Relaxed structures: Al0.0625Ga0.9375As0.5Sb0.5/In0.9375Al0.0625As on InP(110)

Each layer is strained to the substrate's lattice, and an alloy is one quasirandom cell.

A superlattice of the two layers (Al4As48Ga30In30Sb16), relaxed in r2SCAN:
128
Lattice="8.3226 0 0 0 11.77 0 0 0 34.1715" pbc="T T T"
Al 0.091 0.027 0.944
Ga 4.181 6.077 0.976
Sb 6.251 10.288 0.995
Ga 4.071 11.759 0.97
Sb 6.263 4.543 1.071
Sb 2.067 4.581 1.086
Ga 8.31 6.146 1.108
As 2.059 10.364 1.103
Sb 4.121 1.499 3.121
Sb 0.036 1.51 3.15
Ga 6.237 3.005 3.166
As 0.037 7.51 3.187
Sb 4.14 7.493 3.188
Ga 6.345 8.914 3.249
Ga 1.996 9.006 3.184
Ga 2.08 3.136 3.282
Ga 0.089 6.077 5.231
Ga 4.16 11.65 5.191
Sb 6.266 4.542 5.266
As 2.037 4.557 5.284
Ga 4.051 5.966 5.333
As 2.05 10.337 5.269
As 6.279 10.334 5.254
Ga 0.008 11.761 5.305
Sb 4.137 1.508 7.243
Ga 1.98 3.032 7.219
Ga 6.243 8.83 7.211
As 0.046 1.503 7.259
Ga 6.362 2.919 7.311
As 0.024 7.496 7.268
As 4.132 7.493 7.259
Ga 2.074 8.904 7.295
Al 0.118 0.082 9.259
Ga 4.162 6.076 9.26
As 2.041 10.327 9.342
Sb 6.275 4.542 9.367
Sb 2.052 4.55 9.381
Ga 0.004 6.172 9.368
Sb 6.261 10.345 9.371
Ga 4.037 11.751 9.357
Sb 0.04 1.512 11.49
Sb 4.117 1.496 11.489
Ga 6.237 3.013 11.49
As 0.034 7.509 11.463
Sb 4.136 7.49 11.479
Ga 1.985 9.008 11.457
Ga 2.079 3.141 11.619
Ga 6.346 8.917 11.593
Ga 0.084 6.079 13.49
Ga 4.16 11.644 13.549
As 2.036 4.568 13.62
Sb 6.267 4.552 13.592
Ga 4.058 5.971 13.624
As 2.047 10.33 13.561
As 6.278 10.331 13.615
Ga 0.004 11.763 13.644
As 0.015 7.479 15.515
As 0.022 1.531 15.572
Sb 4.147 1.532 15.564
Ga 1.982 3.024 15.561
As 4.144 7.476 15.555
Ga 2.077 8.849 15.551
Ga 6.245 8.829 15.576
Ga 6.349 2.945 15.652
As 2.06 4.303 17.646
In 0.004 5.899 17.644
In 4.156 5.859 17.64
As 2.063 10.146 17.633
As 6.261 4.314 17.664
As 6.26 10.148 17.661
In 0.008 11.738 17.693
In 4.154 11.671 17.797
As 8.314 1.339 19.921
In 2.076 2.894 19.887
In 6.247 2.906 19.878
As 4.168 7.227 19.876
As 8.317 7.226 19.899
In 2.076 8.755 19.857
In 6.248 8.775 19.911
As 4.171 1.346 19.968
As 2.084 4.337 22.089
As 6.24 4.301 22.088
In 4.179 5.868 22.111
In 8.306 5.858 22.126
As 2.085 10.171 22.061
In 8.302 11.673 22.115
As 6.241 10.085 22.207
In 4.185 11.681 22.154
As 0.006 1.351 24.287
As 4.157 1.356 24.32
In 2.08 2.897 24.27
In 6.244 2.88 24.276
As 4.259 7.337 24.287
As 8.227 7.334 24.3
In 2.08 8.773 24.273
Al 6.244 8.754 24.286
As 6.243 10.089 26.364
As 2.079 4.332 26.454
As 6.245 4.305 26.462
In 4.176 5.858 26.458
In 8.309 5.865 26.483
As 2.079 10.17 26.484
In 4.184 11.675 26.489
In 8.3 11.68 26.466
In 2.079 2.879 28.643
In 6.244 8.77 28.647
As 4.176 1.335 28.686
As 8.307 1.332 28.669
In 6.243 2.897 28.655
As 4.167 7.229 28.684
As 8.316 7.224 28.721
In 2.078 8.751 28.678
As 2.081 4.322 30.84
As 6.239 4.29 30.864
In 4.171 5.857 30.914
As 6.239 10.096 30.923
As 2.085 10.178 30.865
In 4.18 11.691 30.893
In 8.305 11.676 30.869
In 8.31 5.851 30.964
In 2.076 2.906 33.023
In 6.247 2.853 33.04
Al 6.243 8.756 32.986
As 0.024 1.326 33.066
As 4.137 1.327 33.1
As 4.237 7.368 33.074
As 8.242 7.363 33.139
In 2.075 8.845 33.113
